Relaxed structures: P-62m TaN(10-11) on Fm-3m ScS(100)

2 cells of TaN(10-11) on 4 of ScS(100), with [1-210] along [001]; the film is strained by +0.2% and −2.8% in the plane and +0.9% along its normal. The learned potential PET-MAD placed the film on the substrate, for up to three pairs of terminations. DFT then relaxed up to 6 Å on each side of the interface, with the rest of the substrate held and the rest of the film rigid, and the same atoms of each slab alone.

The interface (30 N, 20 S, 20 Sc and 30 Ta atoms), relaxed in r2SCAN+rVV10:
100
Lattice="3.6805 3.6805 0 -7.3609 7.3609 0 0 0 38.4" pbc="T T F"
S -1.84 5.516 7.039
S 1.84 5.516 7.039
S -5.521 9.196 7.039
S -1.841 9.196 7.039
Sc 0 3.675 7.344
Sc -3.681 7.355 7.344
Sc 0 7.355 7.344
Sc -3.681 11.036 7.344
Sc -1.839 5.517 9.724
Sc 1.841 5.517 9.724
Sc -5.52 9.197 9.724
Sc -1.839 9.197 9.724
S -0.001 3.676 9.806
S -3.682 7.356 9.806
S -0.001 7.356 9.806
S -3.682 11.037 9.806
Sc 0 0 12.35
S -1.84 1.84 12.35
S 1.84 1.84 12.35
Sc -3.68 3.68 12.35
Sc 0 3.68 12.35
S -5.521 5.521 12.35
S -1.84 5.521 12.35
Sc -3.681 7.361 12.35
S -3.674 3.714 14.941
Sc -1.811 5.54 14.901
S -3.695 7.334 14.946
Sc -1.843 1.914 15.013
S 0.049 3.695 15.01
S 3.657 3.685 15.007
Sc -5.506 9.165 14.989
Sc -1.873 9.183 14.985
S -1.743 5.535 17.358
S -1.796 2.04 17.546
Sc -3.795 3.927 17.599
S -5.47 8.922 17.611
S -2.091 9.194 17.582
Sc 0.215 3.763 17.885
Sc 3.469 3.686 18.183
Sc -3.622 7.077 18.477
N -3.682 5.292 19.635
N 1.667 3.564 19.662
Ta -5.314 8.896 20.228
Ta -3.264 3.405 20.377
Ta -5.574 5.637 20.52
N -3.385 7.907 20.545
N -1.534 2.378 20.77
Ta -0.056 3.727 20.765
Ta -2.327 6.121 21.043
Ta -0.571 0.586 21.061
N -5.907 7.338 21.603
N -0.353 5.535 21.667
N -4.627 9.779 22.125
N -2.757 4.306 22.188
Ta -4.096 7.811 22.639
Ta -2.251 2.298 22.759
N -0.444 1.268 23.15
Ta 1.001 2.698 23.135
Ta -4.528 4.572 23.095
N -2.286 6.823 23.105
Ta -1.273 5.009 23.533
Ta -6.794 6.817 23.496
N 0.711 4.458 24.106
N -4.812 6.318 24.064
N -1.682 3.197 24.627
N -3.53 8.708 24.588
Ta -1.163 1.202 25.178
Ta -3.009 6.733 25.152
Ta -3.437 3.465 25.572
N -1.204 5.722 25.575
N -6.725 7.562 25.575
Ta -5.277 8.985 25.572
Ta -0.179 3.911 25.982
Ta -5.699 5.751 25.982
N 1.807 3.368 26.537
N -3.714 5.208 26.537
N -0.603 2.106 27.07
N -2.444 7.627 27.07
Ta -0.072 0.121 27.637
Ta -1.912 5.642 27.637
Ta -2.342 2.357 28.05
N -0.112 4.629 28.045
N -5.632 6.469 28.045
Ta -4.183 7.878 28.05
Ta 0.904 2.821 28.435
Ta -4.617 4.661 28.435
N -2.634 4.127 28.984
N -4.474 9.648 28.984
N 0.456 1.022 29.533
N -1.384 6.543 29.533
Ta -0.752 4.504 30.117
Ta -6.273 6.345 30.117
Ta -1.324 1.347 30.487
Ta -3.164 6.868 30.487
N 1.037 3.525 30.591
N -4.484 5.365 30.591
Ta -3.457 3.56 30.773
Ta -5.297 9.081 30.773
N -1.646 3.067 31.382
N -3.486 8.588 31.382

The strained slab of P-62m TaN(10-11) alone (30 N and 30 Ta atoms), relaxed in r2SCAN+rVV10:
60
Lattice="3.6805 3.6805 0 -7.3609 7.3609 0 0 0 25.6" pbc="T T F"
N 1.702 3.447 7.009
N -3.819 5.287 7.009
Ta -3.351 3.471 7.576
Ta -5.191 8.992 7.576
N -1.522 2.426 7.854
Ta -0.026 3.764 7.915
Ta -5.547 5.604 7.915
N -3.363 7.947 7.854
Ta -0.529 0.631 8.234
Ta -2.369 6.151 8.234
N -0.351 5.541 8.869
N -5.871 7.381 8.869
N -2.764 4.29 9.384
N -4.605 9.811 9.385
Ta -2.236 2.298 9.928
Ta -4.076 7.819 9.928
N -0.431 1.281 10.337
Ta 1 2.719 10.346
Ta -4.521 4.559 10.346
N -2.271 6.802 10.337
Ta -1.259 5.003 10.736
Ta -6.78 6.844 10.736
N 0.721 4.475 11.315
N -4.799 6.315 11.315
N -1.675 3.197 11.832
N -3.515 8.718 11.832
Ta -1.154 1.212 12.387
Ta -2.994 6.732 12.387
Ta -3.425 3.468 12.797
N -1.192 5.726 12.8
N -6.713 7.566 12.8
Ta -5.265 8.989 12.797
Ta -0.167 3.915 13.207
Ta -5.687 5.755 13.207
N 1.819 3.372 13.762
N -3.702 5.212 13.762
N -0.592 2.11 14.295
N -2.432 7.631 14.295
Ta -0.06 0.125 14.862
Ta -1.901 5.646 14.862
Ta -2.33 2.361 15.275
N -0.1 4.633 15.27
N -5.62 6.473 15.27
Ta -4.171 7.882 15.275
Ta 0.916 2.825 15.661
Ta -4.605 4.665 15.661
N -2.622 4.131 16.209
N -4.462 9.652 16.209
N 0.468 1.026 16.758
N -1.372 6.546 16.758
Ta -0.741 4.508 17.343
Ta -6.261 6.348 17.343
Ta -1.312 1.351 17.713
Ta -3.153 6.872 17.713
N 1.049 3.529 17.816
N -4.472 5.369 17.816
Ta -3.445 3.564 17.998
Ta -5.285 9.084 17.998
N -1.634 3.071 18.607
N -3.474 8.591 18.607
